Relaxed structures from a DFT study of SiC (P63mc); 4H polytype, in biaxial tension in (0001)

They can include metastable forms, forms that only their symmetry keeps from distorting, and reference structures, such as a clean host or a free molecule. Many lattices were held, and may come from another functional.

The crystal (SiC), relaxed in r2SCAN with its biaxial tensile strain held at 0.8% and its other strains free:
{"group": "P6_3mc", "cell": {"a": 3.101, "c": 10.06}, "sites": [["C", "2a", 0, 0, 0.1875], ["C", "2b", "1/3", "2/3", 0.4382], ["Si", "2a", 0, 0, 0.4996], ["Si", "2b", "1/3", "2/3", 0.2497]]}

The crystal (SiC), relaxed in r2SCAN with its biaxial tensile strain held at 2% and its other strains free:
{"group": "P6_3mc", "cell": {"a": 3.138, "c": 10.041}, "sites": [["C", "2a", 0, 0, 0.1877], ["C", "2b", "1/3", "2/3", 0.4385], ["Si", "2a", 0, 0, 0.4993], ["Si", "2b", "1/3", "2/3", 0.2495]]}

The crystal (SiC), relaxed in r2SCAN with its biaxial tensile strain held at 4% and its other strains free:
{"group": "P6_3mc", "cell": {"a": 3.2, "c": 10.013}, "sites": [["C", "2a", 0, 0, 0.1879], ["C", "2b", "1/3", "2/3", 0.4389], ["Si", "2a", 0, 0, 0.4989], ["Si", "2b", "1/3", "2/3", 0.2492]]}

The crystal (SiC), relaxed in r2SCAN with its biaxial tensile strain held at 6% and its other strains free:
{"group": "P6_3mc", "cell": {"a": 3.261, "c": 9.984}, "sites": [["C", "2a", 0, 0, 0.1882], ["C", "2b", "1/3", "2/3", 0.4393], ["Si", "2a", 0, 0, 0.4987], ["Si", "2b", "1/3", "2/3", 0.2489]]}

The crystal (SiC), relaxed in r2SCAN with its biaxial tensile strain held at 8% and its other strains free:
{"group": "P6_3mc", "cell": {"a": 3.323, "c": 9.962}, "sites": [["C", "2a", 0, 0, 0.1883], ["C", "2b", "1/3", "2/3", 0.4394], ["Si", "2a", 0, 0, 0.4986], ["Si", "2b", "1/3", "2/3", 0.2487]]}

The crystal (SiC), relaxed in r2SCAN with its biaxial tensile strain held at 10% and its other strains free:
{"group": "P6_3mc", "cell": {"a": 3.384, "c": 9.94}, "sites": [["C", "2a", 0, 0, 0.1883], ["C", "2b", "1/3", "2/3", 0.4397], ["Si", "2a", 0, 0, 0.4983], ["Si", "2b", "1/3", "2/3", 0.2486]]}

The crystal (SiC), relaxed in r2SCAN with its biaxial tensile strain held at 12% and its other strains free:
{"group": "P6_3mc", "cell": {"a": 3.446, "c": 9.92}, "sites": [["C", "2a", 0, 0, 0.1884], ["C", "2b", "1/3", "2/3", 0.4398], ["Si", "2a", 0, 0, 0.4983], ["Si", "2b", "1/3", "2/3", 0.2486]]}

The crystal (SiC), relaxed in r2SCAN with its biaxial tensile strain held at 14% and its other strains free:
{"group": "P6_3mc", "cell": {"a": 3.507, "c": 9.905}, "sites": [["C", "2a", 0, 0, 0.1883], ["C", "2b", "1/3", "2/3", 0.4398], ["Si", "2a", 0, 0, 0.4983], ["Si", "2b", "1/3", "2/3", 0.2486]]}

The crystal (SiC), relaxed in r2SCAN with its biaxial tensile strain held at 16% and its other strains free:
{"group": "P6_3mc", "cell": {"a": 3.569, "c": 9.889}, "sites": [["C", "2a", 0, 0, 0.1882], ["C", "2b", "1/3", "2/3", 0.4399], ["Si", "2a", 0, 0, 0.4983], ["Si", "2b", "1/3", "2/3", 0.2486]]}

The crystal (SiC), relaxed in r2SCAN with its biaxial tensile strain held at 18% and its other strains free:
{"group": "P6_3mc", "cell": {"a": 3.63, "c": 9.877}, "sites": [["C", "2a", 0, 0, 0.188], ["C", "2b", "1/3", "2/3", 0.4398], ["Si", "2a", 0, 0, 0.4984], ["Si", "2b", "1/3", "2/3", 0.2488]]}

The crystal (SiC), relaxed in r2SCAN with its biaxial tensile strain held at 22% and its other strains free:
{"group": "P6_3mc", "cell": {"a": 3.753, "c": 9.853}, "sites": [["C", "2a", 0, 0, 0.1877], ["C", "2b", "1/3", "2/3", 0.4397], ["Si", "2a", 0, 0, 0.4986], ["Si", "2b", "1/3", "2/3", 0.249]]}

The crystal (SiC), relaxed in r2SCAN with its biaxial tensile strain held at 24% and its other strains free:
{"group": "P6_3mc", "cell": {"a": 3.815, "c": 9.842}, "sites": [["C", "2a", 0, 0, 0.1877], ["C", "2b", "1/3", "2/3", 0.4398], ["Si", "2a", 0, 0, 0.4985], ["Si", "2b", "1/3", "2/3", 0.249]]}

The crystal (SiC), relaxed in r2SCAN with its biaxial tensile strain held at 26% and its other strains free:
{"group": "P6_3mc", "cell": {"a": 3.876, "c": 9.822}, "sites": [["C", "2a", 0, 0, 0.1875], ["C", "2b", "1/3", "2/3", 0.4397], ["Si", "2a", 0, 0, 0.4987], ["Si", "2b", "1/3", "2/3", 0.2491]]}

The crystal (SiC), relaxed in r2SCAN with its biaxial tensile strain held at 20% and its other strains free:
{"group": "P6_3mc", "cell": {"a": 3.692, "c": 9.866}, "sites": [["C", "2a", 0, 0, 0.1879], ["C", "2b", "1/3", "2/3", 0.4398], ["Si", "2a", 0, 0, 0.4984], ["Si", "2b", "1/3", "2/3", 0.2489]]}

The crystal (SiC), relaxed in PBEsol with its biaxial tensile strain held at 0.8% and its other strains free:
{"group": "P6_3mc", "cell": {"a": 3.104, "c": 10.065}, "sites": [["C", "2a", 0, 0, 0.1875], ["C", "2b", "1/3", "2/3", 0.4382], ["Si", "2a", 0, 0, 0.4996], ["Si", "2b", "1/3", "2/3", 0.2497]]}

The crystal (SiC), relaxed in PBEsol with its biaxial tensile strain held at 2% and its other strains free:
{"group": "P6_3mc", "cell": {"a": 3.141, "c": 10.041}, "sites": [["C", "2a", 0, 0, 0.1878], ["C", "2b", "1/3", "2/3", 0.4386], ["Si", "2a", 0, 0, 0.4992], ["Si", "2b", "1/3", "2/3", 0.2494]]}

The crystal (SiC), relaxed in PBEsol with its biaxial tensile strain held at 4% and its other strains free:
{"group": "P6_3mc", "cell": {"a": 3.203, "c": 10.006}, "sites": [["C", "2a", 0, 0, 0.1882], ["C", "2b", "1/3", "2/3", 0.4391], ["Si", "2a", 0, 0, 0.4987], ["Si", "2b", "1/3", "2/3", 0.249]]}

The crystal (SiC), relaxed in PBEsol with its biaxial tensile strain held at 6% and its other strains free:
{"group": "P6_3mc", "cell": {"a": 3.264, "c": 9.971}, "sites": [["C", "2a", 0, 0, 0.1885], ["C", "2b", "1/3", "2/3", 0.4395], ["Si", "2a", 0, 0, 0.4983], ["Si", "2b", "1/3", "2/3", 0.2486]]}

The crystal (SiC), relaxed in PBEsol with its biaxial tensile strain held at 8% and its other strains free:
{"group": "P6_3mc", "cell": {"a": 3.326, "c": 9.941}, "sites": [["C", "2a", 0, 0, 0.1887], ["C", "2b", "1/3", "2/3", 0.4399], ["Si", "2a", 0, 0, 0.498], ["Si", "2b", "1/3", "2/3", 0.2484]]}

The crystal (SiC), relaxed in PBEsol with its biaxial tensile strain held at 10% and its other strains free:
{"group": "P6_3mc", "cell": {"a": 3.388, "c": 9.915}, "sites": [["C", "2a", 0, 0, 0.1888], ["C", "2b", "1/3", "2/3", 0.4401], ["Si", "2a", 0, 0, 0.4978], ["Si", "2b", "1/3", "2/3", 0.2482]]}

The crystal (SiC), relaxed in PBEsol with its biaxial tensile strain held at 12% and its other strains free:
{"group": "P6_3mc", "cell": {"a": 3.449, "c": 9.89}, "sites": [["C", "2a", 0, 0, 0.1889], ["C", "2b", "1/3", "2/3", 0.4403], ["Si", "2a", 0, 0, 0.4977], ["Si", "2b", "1/3", "2/3", 0.2481]]}

The crystal (SiC), relaxed in PBEsol with its biaxial tensile strain held at 14% and its other strains free:
{"group": "P6_3mc", "cell": {"a": 3.511, "c": 9.867}, "sites": [["C", "2a", 0, 0, 0.1889], ["C", "2b", "1/3", "2/3", 0.4404], ["Si", "2a", 0, 0, 0.4976], ["Si", "2b", "1/3", "2/3", 0.2481]]}

The crystal (SiC), relaxed in PBEsol with its biaxial tensile strain held at 16% and its other strains free:
{"group": "P6_3mc", "cell": {"a": 3.572, "c": 9.846}, "sites": [["C", "2a", 0, 0, 0.1889], ["C", "2b", "1/3", "2/3", 0.4405], ["Si", "2a", 0, 0, 0.4975], ["Si", "2b", "1/3", "2/3", 0.2481]]}

The crystal (SiC), relaxed in PBEsol with its biaxial tensile strain held at 18% and its other strains free:
{"group": "P6_3mc", "cell": {"a": 3.634, "c": 9.825}, "sites": [["C", "2a", 0, 0, 0.1889], ["C", "2b", "1/3", "2/3", 0.4406], ["Si", "2a", 0, 0, 0.4974], ["Si", "2b", "1/3", "2/3", 0.2481]]}

The crystal (SiC), relaxed in PBEsol with its biaxial tensile strain held at 22% and its other strains free:
{"group": "P6_3mc", "cell": {"a": 3.757, "c": 9.782}, "sites": [["C", "2a", 0, 0, 0.1888], ["C", "2b", "1/3", "2/3", 0.4408], ["Si", "2a", 0, 0, 0.4973], ["Si", "2b", "1/3", "2/3", 0.2481]]}

The crystal (SiC), relaxed in PBEsol with its biaxial tensile strain held at 24% and its other strains free:
{"group": "P6_3mc", "cell": {"a": 3.819, "c": 9.756}, "sites": [["C", "2a", 0, 0, 0.1888], ["C", "2b", "1/3", "2/3", 0.4409], ["Si", "2a", 0, 0, 0.4972], ["Si", "2b", "1/3", "2/3", 0.2481]]}

The crystal (SiC), relaxed in PBEsol with its biaxial tensile strain held at 26% and its other strains free:
{"group": "P6_3mc", "cell": {"a": 3.88, "c": 9.725}, "sites": [["C", "2a", 0, 0, 0.1889], ["C", "2b", "1/3", "2/3", 0.4411], ["Si", "2a", 0, 0, 0.497], ["Si", "2b", "1/3", "2/3", 0.248]]}

The crystal (SiC), relaxed in PBEsol with its biaxial tensile strain held at 20% and its other strains free:
{"group": "P6_3mc", "cell": {"a": 3.696, "c": 9.805}, "sites": [["C", "2a", 0, 0, 0.1888], ["C", "2b", "1/3", "2/3", 0.4407], ["Si", "2a", 0, 0, 0.4973], ["Si", "2b", "1/3", "2/3", 0.2482]]}

The crystal (SiC), relaxed in RPBE with the lattice free:
{"group": "P6_3mc", "cell": {"a": 3.107, "c": 10.173}, "sites": [["C", "2a", 0, 0, 0.1873], ["C", "2b", "1/3", "2/3", 0.4379], ["Si", "2a", 0, 0, 0.4999], ["Si", "2b", "1/3", "2/3", 0.2499]]}

The crystal (SiC), relaxed in RPBE with its biaxial tensile strain held at 0.8% and its other strains free:
{"group": "P6_3mc", "cell": {"a": 3.132, "c": 10.158}, "sites": [["C", "2a", 0, 0, 0.1875], ["C", "2b", "1/3", "2/3", 0.4382], ["Si", "2a", 0, 0, 0.4996], ["Si", "2b", "1/3", "2/3", 0.2497]]}

The crystal (SiC), relaxed in RPBE with its biaxial tensile strain held at 2% and its other strains free:
{"group": "P6_3mc", "cell": {"a": 3.17, "c": 10.138}, "sites": [["C", "2a", 0, 0, 0.1877], ["C", "2b", "1/3", "2/3", 0.4385], ["Si", "2a", 0, 0, 0.4993], ["Si", "2b", "1/3", "2/3", 0.2495]]}

The crystal (SiC), relaxed in RPBE with its biaxial tensile strain held at 4% and its other strains free:
{"group": "P6_3mc", "cell": {"a": 3.232, "c": 10.107}, "sites": [["C", "2a", 0, 0, 0.1881], ["C", "2b", "1/3", "2/3", 0.4389], ["Si", "2a", 0, 0, 0.4989], ["Si", "2b", "1/3", "2/3", 0.2491]]}

The crystal (SiC), relaxed in RPBE with its biaxial tensile strain held at 6% and its other strains free:
{"group": "P6_3mc", "cell": {"a": 3.294, "c": 10.078}, "sites": [["C", "2a", 0, 0, 0.1883], ["C", "2b", "1/3", "2/3", 0.4393], ["Si", "2a", 0, 0, 0.4986], ["Si", "2b", "1/3", "2/3", 0.2488]]}

The crystal (SiC), relaxed in RPBE with its biaxial tensile strain held at 8% and its other strains free:
{"group": "P6_3mc", "cell": {"a": 3.356, "c": 10.055}, "sites": [["C", "2a", 0, 0, 0.1884], ["C", "2b", "1/3", "2/3", 0.4395], ["Si", "2a", 0, 0, 0.4984], ["Si", "2b", "1/3", "2/3", 0.2487]]}

The crystal (SiC), relaxed in RPBE with its biaxial tensile strain held at 10% and its other strains free:
{"group": "P6_3mc", "cell": {"a": 3.418, "c": 10.034}, "sites": [["C", "2a", 0, 0, 0.1884], ["C", "2b", "1/3", "2/3", 0.4397], ["Si", "2a", 0, 0, 0.4983], ["Si", "2b", "1/3", "2/3", 0.2486]]}

The crystal (SiC), relaxed in RPBE with its biaxial tensile strain held at 12% and its other strains free:
{"group": "P6_3mc", "cell": {"a": 3.48, "c": 10.012}, "sites": [["C", "2a", 0, 0, 0.1885], ["C", "2b", "1/3", "2/3", 0.4398], ["Si", "2a", 0, 0, 0.4982], ["Si", "2b", "1/3", "2/3", 0.2485]]}

The crystal (SiC), relaxed in RPBE with its biaxial tensile strain held at 14% and its other strains free:
{"group": "P6_3mc", "cell": {"a": 3.543, "c": 9.996}, "sites": [["C", "2a", 0, 0, 0.1884], ["C", "2b", "1/3", "2/3", 0.4399], ["Si", "2a", 0, 0, 0.4982], ["Si", "2b", "1/3", "2/3", 0.2485]]}

The crystal (SiC), relaxed in RPBE with its biaxial tensile strain held at 16% and its other strains free:
{"group": "P6_3mc", "cell": {"a": 3.605, "c": 9.982}, "sites": [["C", "2a", 0, 0, 0.1883], ["C", "2b", "1/3", "2/3", 0.4399], ["Si", "2a", 0, 0, 0.4982], ["Si", "2b", "1/3", "2/3", 0.2486]]}

The crystal (SiC), relaxed in RPBE with its biaxial tensile strain held at 18% and its other strains free:
{"group": "P6_3mc", "cell": {"a": 3.667, "c": 9.971}, "sites": [["C", "2a", 0, 0, 0.1881], ["C", "2b", "1/3", "2/3", 0.4399], ["Si", "2a", 0, 0, 0.4983], ["Si", "2b", "1/3", "2/3", 0.2487]]}

The crystal (SiC), relaxed in RPBE with its biaxial tensile strain held at 22% and its other strains free:
{"group": "P6_3mc", "cell": {"a": 3.791, "c": 9.949}, "sites": [["C", "2a", 0, 0, 0.1879], ["C", "2b", "1/3", "2/3", 0.4398], ["Si", "2a", 0, 0, 0.4984], ["Si", "2b", "1/3", "2/3", 0.2489]]}

The crystal (SiC), relaxed in RPBE with its biaxial tensile strain held at 24% and its other strains free:
{"group": "P6_3mc", "cell": {"a": 3.853, "c": 9.934}, "sites": [["C", "2a", 0, 0, 0.1878], ["C", "2b", "1/3", "2/3", 0.4398], ["Si", "2a", 0, 0, 0.4984], ["Si", "2b", "1/3", "2/3", 0.2489]]}

The crystal (SiC), relaxed in RPBE with its biaxial tensile strain held at 20% and its other strains free:
{"group": "P6_3mc", "cell": {"a": 3.729, "c": 9.96}, "sites": [["C", "2a", 0, 0, 0.188], ["C", "2b", "1/3", "2/3", 0.4398], ["Si", "2a", 0, 0, 0.4983], ["Si", "2b", "1/3", "2/3", 0.2488]]}
